Relaxed crystal structures

MoOsH (Pmma), relaxed in r2SCAN:
{"group": "Pmma", "cell": {"a": 4.495, "b": 2.852, "c": 4.88}, "sites": [["Mo", "2e", 0.25, 0, 0.184], ["Os", "2f", 0.25, 0.5, 0.6644], ["H", "2b", 0, 0.5, 0]]}

Nb2MoOs (Fm-3m), relaxed in r2SCAN:
{"group": "Fm-3m", "cell": {"a": 6.387}, "sites": [["Nb", "8c", 0.25, 0.25, 0.25], ["Mo", "4b", 0.5, 0.5, 0.5], ["Os", "4a", 0, 0, 0]]}

MoReOsAl (F-43m), relaxed in r2SCAN:
{"group": "F-43m", "cell": {"a": 6.143}, "sites": [["Al", "4a", 0, 0, 0], ["Mo", "4b", 0.5, 0.5, 0.5], ["Re", "4c", 0.25, 0.25, 0.25], ["Os", "4d", 0.75, 0.75, 0.75]]}

TaVMoOs (F-43m), relaxed in r2SCAN:
{"group": "F-43m", "cell": {"a": 6.227}, "sites": [["Os", "4a", 0, 0, 0], ["Mo", "4b", 0.5, 0.5, 0.5], ["Ta", "4c", 0.25, 0.25, 0.25], ["V", "4d", 0.75, 0.75, 0.75]]}

TiWMoOs (F-43m), relaxed in r2SCAN:
{"group": "F-43m", "cell": {"a": 6.239}, "sites": [["Os", "4a", 0, 0, 0], ["Mo", "4b", 0.5, 0.5, 0.5], ["Ti", "4c", 0.25, 0.25, 0.25], ["W", "4d", 0.75, 0.75, 0.75]]}

TaVMoOs (P4/nmm), relaxed in r2SCAN:
{"group": "P4/nmm", "origin": 2, "cell": {"a": 4.403, "c": 6.227}, "sites": [["Ta", "2a", 0.75, 0.25, 0], ["V", "2b", 0.75, 0.25, 0.5], ["Mo", "2c", 0.25, 0.25, 0.2658], ["Os", "2c", 0.25, 0.25, 0.7447]]}

Ti3Mo2Os3 (R3m), relaxed in r2SCAN:
{"group": "R3m", "cell": {"a": 4.37, "c": 21.597}, "sites": [["Ti", "3a", 0, 0, 0], ["Os", "3a", 0, 0, 0.3747], ["Ti", "3a", 0, 0, 0.7495], ["Os", "3a", 0, 0, 0.1247], ["Ti", "3a", 0, 0, 0.4983], ["Os", "3a", 0, 0, 0.8732], ["Mo", "3a", 0, 0, 0.2499], ["Mo", "3a", 0, 0, 0.6229]]}

ScMoReOs (F-43m), relaxed in r2SCAN:
{"group": "F-43m", "cell": {"a": 6.298}, "sites": [["Sc", "4a", 0, 0, 0], ["Mo", "4b", 0.5, 0.5, 0.5], ["Re", "4c", 0.25, 0.25, 0.25], ["Os", "4d", 0.75, 0.75, 0.75]]}

Ta3VMo2Os2 (R3m), relaxed in r2SCAN:
{"group": "R3m", "cell": {"a": 4.459, "c": 21.849}, "sites": [["V", "3a", 0, 0, 0], ["Mo", "3a", 0, 0, 0.1233], ["Ta", "3a", 0, 0, 0.2514], ["Os", "3a", 0, 0, 0.3738], ["Ta", "3a", 0, 0, 0.5], ["Mo", "3a", 0, 0, 0.6265], ["Ta", "3a", 0, 0, 0.7487], ["Os", "3a", 0, 0, 0.8764]]}

Ta2MoOs (Fm-3m), relaxed in PBEsol:
{"group": "Fm-3m", "cell": {"a": 6.342}, "sites": [["Ta", "8c", 0.25, 0.25, 0.25], ["Mo", "4b", 0.5, 0.5, 0.5], ["Os", "4a", 0, 0, 0]]}
